Monoclinic YCuSTe from first principles

The starting structure is a guess, made by putting other elements into another crystal's structure, and relaxing or resizing it with learned potentials.

Method
Our DFT code relaxed the cell in HSE06, with our DFT code's soft PAW datasets, plane waves to 420 eV, Gaussian smearing of 0.02 eV. That geometry also served for the hybrid HISS+SOC (our DFT code). A copy was also relaxed with r2SCAN (our DFT code) and the machine-learned potential SevenNet-0+D3(BJ).

Computing times, on virtual CPUs of a shared AMD EPYC server
Method | k-points | One run
HSE06 (our DFT code) | 5×4×4 | 65 s on 8 CPUs
HSE06 (VASP) | 3×2×2 | not given
r2SCAN (our DFT code) | 5×4×4 | 83 s on 2 CPUs
r2SCAN+SOC (our DFT code) | 5×4×4 | 93 s on 4 CPUs
HISS+SOC (our DFT code) | 3×2×2 | 4.5 min on 6 CPUs
SevenNet-0+D3(BJ) | n/a | under 1 s on 1 CPU
One run is the wall time to compute the 16-atom cell from scratch, at fixed geometry with those k-points, plus any analysis of its bands, orbitals and charges, which differs between methods. Semilocal runs correct the energies, forces and stresses of HSE06 (VASP) and HISS+SOC (our DFT code) for a coarse k-mesh, and a single run's time leaves them out.

The formation energy's elemental references include the S8 molecule. HISS is a doubly range-separated hybrid on PBE, with exact exchange only at middle range.

Structure
{"space_group": "P21/c (No. 14)", "abc_angstrom": [6.33, 7.41, 7.393], "angles": [90, 93.41, 90], "sites": [["S", "4e", 0.0742, 0.2689, 0.4999], ["Cu", "4e", 0.4225, 0.3402, 0.4641], ["Y", "4e", 0.1406, 0.9759, 0.2733], ["Te", "4e", 0.6243, 0.1077, 0.2783]]}

Y has 4 S at 2.78 to 2.87 Å.

Stability
At 0 K, PBEsol in our DFT code finds no imaginary vibration at the zone centre.

Properties
Property | Method and value
Band gap (eV) | HSE06 gives 1.18, r2SCAN gives 0.71, HISS+SOC gives 1.30
Formation energy (eV/atom) | HSE06 gives −1.386, r2SCAN gives −1.370, SevenNet-0+D3(BJ) gives −1.248
Volume per atom (Å³) | HSE06 gives 21.63, r2SCAN gives 21.74, SevenNet-0+D3(BJ) gives 20.87
Bulk modulus (GPa) | SevenNet-0+D3(BJ) gives 75
Harmonic-mean electron mass (m_e) | HISS+SOC gives 0.470
Harmonic-mean hole mass (m_e) | r2SCAN gives 0.46, HISS+SOC gives 0.41

In HSE06 the gap is direct; the valence edge is mainly Te p and Cu d; the conduction edge is mainly Y d.